Relaxed surfaces of BePt4S5 (P-4m2)

Miller indices refer to the conventional cell with roughly a = 3.5 Å, c = 29.1 Å. A slab's termination, or an adsorbate's site, needn't be the most stable one. Unless it was free, the lattice is the bulk crystal's, which may come from another functional.

A (103) slab (8 Be, 32 Pt and 40 S atoms), relaxed in r2SCAN with the first 39 atoms held:
80
Lattice="3.4926 0 0 0 31.0343 0 0 0 28.7804" pbc="T T F"
Pt 0 8.286 11.515
S 0 3.398 11.617
S 0 24.619 11.808
Pt 0 19.71 11.902
S 0 14.797 11.995
Pt 1.746 4.839 12.134
Pt 1.746 16.263 12.521
S 0 6.276 12.65
Pt 0 1.369 12.745
S 1.746 11.98 12.84
S 0 27.497 12.84
S 0 17.683 13.031
Be 0 13.112 13.247
Pt 1.746 28.936 13.356
S 0 9.163 13.685
S 0 30.375 13.873
Pt 0 25.468 13.968
Be 1.746 10.257 14.078
S 0 20.562 14.063
Pt 1.746 22.001 14.579
Pt 0 7.107 14.803
S 0 2.219 14.905
S 0 23.44 15.095
Pt 0 18.531 15.19
S 0 13.618 15.283
Pt 1.746 3.66 15.422
Pt 1.746 15.084 15.809
S 0 5.097 15.937
Pt 0 0.19 16.032
S 1.746 10.801 16.128
S 0 26.318 16.128
S 0 16.504 16.318
Be 0 11.933 16.534
Pt 1.746 27.757 16.644
S 0 7.983 16.972
S 0 29.196 17.16
Pt 0 24.289 17.255
Be 1.746 9.078 17.365
S 0 19.382 17.351
S 0 11.474 6.96
Be 1.746 12.084 7.793
Pt 0 9.569 8.293
S 0 4.584 8.379
S 0 15.92 8.599
Pt 0 20.709 8.797
Pt 1.746 6.033 8.901
S 0 7.489 9.341
Pt 1.746 17.353 9.252
Pt 0 2.653 9.532
S 1.746 13.135 9.56
S 0 28.656 9.606
S 0 18.717 9.802
Be 0 14.335 9.919
Pt 1.746 30.084 10.151
S 0 10.319 10.424
S 0 0.522 10.564
Be 1.746 11.46 10.811
S 0 21.748 10.777
Pt 0 26.732 10.756
Pt 1.746 23.163 11.294
Pt 1.746 20.833 17.917
Pt 0 5.854 18.018
S 0 1.067 18.187
S 0 22.279 18.366
S 0 12.458 18.534
Pt 0 17.343 18.524
Pt 1.746 2.532 18.601
Pt 1.746 13.944 18.943
S 0 3.947 19.172
Pt 0 29.991 19.233
Be 0 10.584 19.314
S 1.746 9.557 19.42
S 0 25.211 19.391
S 0 15.298 19.585
Pt 1.746 26.673 19.807
Pt 0 23.119 20.437
S 0 28.08 20.393
S 0 18.342 20.587
Pt 1.746 19.802 20.927
S 0 21.187 21.553

A (1 1 10) slab (12 Be, 48 Pt and 60 S atoms), relaxed in r2SCAN:
120
Lattice="4.9392 0 0 0 38.2523 0 0 0 24.3659" pbc="T T F"
S 4.896 12.949 6.981
S 2.523 16.848 7.209
S 4.842 20.778 7.315
S 0.039 9.486 7.385
Pt 3.56 14.86 7.385
S 2.524 24.712 7.427
Pt 3.825 18.763 7.539
S 4.844 28.646 7.54
S 0.064 6.062 7.745
Be 4.075 11.276 7.727
Pt 3.535 22.694 7.651
S 2.52 32.576 7.652
S 4.871 36.492 7.723
S 2.533 2.174 7.804
Pt 3.833 26.628 7.765
Pt 3.535 30.56 7.877
Pt 3.578 0.176 8.021
Pt 3.823 4.089 8.008
Be 4.034 7.814 7.997
Pt 3.832 34.489 7.968
S 2.423 11.333 8.929
Pt 1.231 13.363 8.946
Pt 1.148 17.299 9.033
Be 1.231 9.62 9.085
S 0.007 15.281 9.059
Pt 1.277 21.249 9.139
S 2.4 19.226 9.178
Pt 1.149 25.189 9.249
S 2.482 7.922 9.333
S 0.02 23.169 9.287
Be 1.232 6.216 9.426
S 2.409 27.107 9.4
Pt 1.277 29.125 9.365
S 0.016 31.043 9.517
Pt 1.156 33.055 9.481
S 2.423 34.97 9.615
Pt 1.272 36.976 9.573
S 0.019 0.638 9.696
Pt 1.2 2.606 9.656
S 2.478 4.528 9.723
S 0.01 9.742 10.829
Pt 3.664 11.707 10.892
S 2.447 13.673 10.902
Pt 3.723 15.614 10.991
S 4.893 17.62 11.026
Be 3.72 8.058 11.057
Pt 3.618 19.557 11.119
S 2.463 21.569 11.136
S 0.027 6.341 11.216
Pt 3.745 23.499 11.231
S 4.904 25.51 11.249
Pt 3.623 27.441 11.344
Be 3.719 4.656 11.439
S 2.46 29.451 11.363
Pt 3.735 31.385 11.454
S 4.905 33.391 11.475
Pt 3.73 0.987 11.606
S 0.002 2.987 11.642
Pt 3.637 35.328 11.555
S 2.456 37.32 11.569
S 2.471 8.16 12.724
Pt 1.26 10.16 12.76
S 4.925 12.08 12.797
Pt 1.168 14.071 12.811
Be 1.25 6.492 12.927
S 2.435 16.009 12.891
Pt 1.265 18.015 12.912
S 4.93 19.949 13.003
Pt 1.153 21.959 13.022
S 2.497 4.807 13.15
S 2.434 23.889 13.117
Pt 1.275 25.9 13.135
S 4.933 27.831 13.23
Pt 1.148 29.843 13.247
Be 1.25 3.09 13.309
S 2.423 31.779 13.34
Pt 1.253 33.785 13.375
S 2.48 1.405 13.536
S 4.917 35.727 13.464
Pt 1.194 37.693 13.474
S 0.008 6.62 14.643
Pt 3.67 8.542 14.71
S 2.488 10.509 14.67
Pt 3.742 12.424 14.793
S 4.892 14.43 14.751
S 2.485 18.357 14.849
Be 3.702 4.931 14.94
Pt 3.626 16.345 14.885
S 0.012 3.226 15.033
Pt 3.747 20.275 15.001
S 4.878 22.293 14.966
Pt 3.618 24.211 15.116
S 2.489 26.231 15.079
Pt 3.746 28.151 15.227
S 4.87 30.174 15.188
Be 3.7 1.528 15.28
Pt 3.617 32.101 15.333
S 2.477 34.119 15.307
Pt 3.7 36.037 15.42
S 4.893 38.067 15.437
Pt 1.108 10.972 16.345
Be 1.565 3.333 16.369
Pt 1.354 7.059 16.358
Pt 1.363 14.911 16.398
Pt 1.065 18.839 16.488
S 2.533 5.086 16.621
S 0.064 8.973 16.562
S 2.401 12.907 16.643
Pt 1.363 22.772 16.601
Be 1.605 38.124 16.638
S 0.05 16.824 16.714
Pt 1.065 26.706 16.715
S 2.374 20.754 16.826
Pt 1.355 30.637 16.827
S 0.055 24.687 16.939
S 2.508 1.662 16.981
Pt 1.09 34.54 16.98
S 2.373 28.622 17.051
S 0.054 32.552 17.157
S 2.426 36.451 17.384

A (105) slab (8 Be, 32 Pt and 40 S atoms), relaxed in r2SCAN with the first 38 atoms held:
80
Lattice="3.4926 0 0 0 34.0337 0 0 0 25.2069" pbc="T T F"
S 0 19.825 10.252
S 1.746 9.849 10.392
S 0 26.866 10.392
S 0 33.906 10.532
S 0 6.921 10.677
Pt 1.746 14.113 10.907
Be 0 10.882 11.01
Pt 0 17.615 10.966
Pt 1.746 21.137 11.037
Pt 0 24.657 11.107
Pt 1.746 28.178 11.177
Pt 0 31.698 11.247
Pt 1.746 1.187 11.318
Be 1.746 7.92 11.274
Pt 0 4.688 11.376
S 0 15.408 11.681
S 0 22.449 11.821
S 0 29.49 11.961
S 0 2.498 12.101
S 0 10.984 13.106
S 0 18.033 13.25
S 1.746 8.057 13.39
S 0 25.074 13.39
S 0 32.114 13.53
S 0 5.129 13.675
Pt 1.746 12.321 13.905
Be 0 9.09 14.008
Pt 0 15.822 13.963
Pt 1.746 19.345 14.035
Pt 0 22.865 14.104
Pt 1.746 26.386 14.175
Pt 0 29.906 14.244
Be 1.746 6.128 14.271
Pt 1.746 33.429 14.316
Pt 0 2.896 14.374
S 0 13.616 14.679
S 0 20.657 14.819
S 0 27.698 14.959
S 0 14.545 7.163
S 0 21.567 7.302
S 1.746 11.609 7.368
S 0 28.61 7.447
S 0 1.638 7.618
S 0 8.674 7.653
Be 0 12.565 7.912
Pt 1.746 15.825 7.986
Pt 0 19.452 8.073
Pt 1.746 22.856 8.128
Be 1.746 9.743 8.164
Pt 0 26.498 8.209
Pt 1.746 29.898 8.273
Pt 0 33.549 8.349
Pt 1.746 2.928 8.444
Pt 0 6.595 8.473
S 0 17.172 8.676
S 0 24.217 8.816
S 0 31.263 8.955
S 0 4.309 9.099
S 0 12.771 10.115
S 0 0.696 15.049
S 0 9.257 16.108
S 0 16.259 16.267
S 0 23.287 16.402
S 1.746 6.269 16.47
Be 0 7.338 16.533
S 0 30.306 16.543
Be 1.746 4.212 16.599
S 0 3.273 16.801
Pt 1.746 10.612 16.882
Pt 0 13.992 16.871
Pt 1.746 17.604 16.982
Pt 0 21.008 17.01
Pt 1.746 24.642 17.103
Pt 0 28.032 17.153
Pt 0 0.95 17.296
Pt 1.746 31.644 17.268
S 0 11.896 17.695
S 0 18.905 17.788
S 0 25.93 17.921
S 0 32.917 18.091

A (102) slab (8 Be, 32 Pt and 40 S atoms), relaxed in r2SCAN with the first 30 atoms held:
80
Lattice="3.4926 0 0 0 30.0356 0 0 0 27.7279" pbc="T T F"
Pt 1.746 29.898 11.494
S 0 15.695 11.689
S 0 1.349 11.85
Pt 0 9.17 11.924
Pt 1.746 17.21 12.051
S 0 18.677 12.402
Pt 0 26.518 12.481
S 0 4.323 12.561
S 1.746 12.987 12.837
Pt 1.746 5.812 12.917
Be 0 14.158 13.117
S 0 21.651 13.113
S 0 7.297 13.272
Pt 1.746 23.138 13.469
S 0 24.625 13.824
Pt 0 2.43 13.904
S 0 10.279 13.985
Be 1.746 11.411 14.256
Pt 0 19.756 14.456
S 0 27.599 14.535
Pt 1.746 29.086 14.891
S 0 14.883 15.086
S 0 0.537 15.247
Pt 0 8.358 15.321
Pt 1.746 16.398 15.448
S 0 17.865 15.799
Pt 0 25.706 15.878
S 0 3.511 15.958
S 1.746 12.175 16.234
Pt 1.746 5 16.314
S 0 11.868 7.016
Pt 0 3.99 7.327
Be 1.746 12.543 7.799
S 0 29.172 7.767
Pt 0 21.216 7.865
Pt 1.746 0.629 8.15
S 0 16.437 8.184
S 0 2.082 8.49
Pt 0 10.137 8.57
Pt 1.746 17.933 8.673
S 0 19.345 9.079
S 0 5.198 9.2
Pt 0 27.427 9.172
S 1.746 13.78 9.445
Pt 1.746 6.686 9.494
Be 0 15.007 9.672
S 0 22.462 9.719
S 0 8.187 9.828
Pt 1.746 23.933 10.049
S 0 25.437 10.404
Pt 0 3.251 10.501
S 0 11.089 10.626
Be 1.746 12.256 10.879
Pt 0 20.554 11.061
S 0 28.416 11.187
Be 0 13.336 16.486
S 0 20.833 16.528
S 0 6.484 16.628
Pt 1.746 22.338 16.935
S 0 23.827 17.208
Pt 0 1.615 17.345
S 0 9.486 17.382
Be 1.746 10.602 17.692
Pt 0 18.932 17.91
S 0 26.839 17.887
Pt 1.746 28.327 18.121
S 0 14.078 18.424
Pt 0 7.485 18.624
S 0 29.747 18.639
Pt 1.746 15.595 18.679
S 0 17.007 19.168
Pt 0 24.892 19.172
S 0 2.78 19.316
Be 0 12.316 19.436
Pt 1.746 4.257 19.518
S 1.746 11.315 19.669
S 0 20.17 19.836
S 0 5.707 19.953
Pt 1.746 21.65 20.031
S 0 23.095 20.509
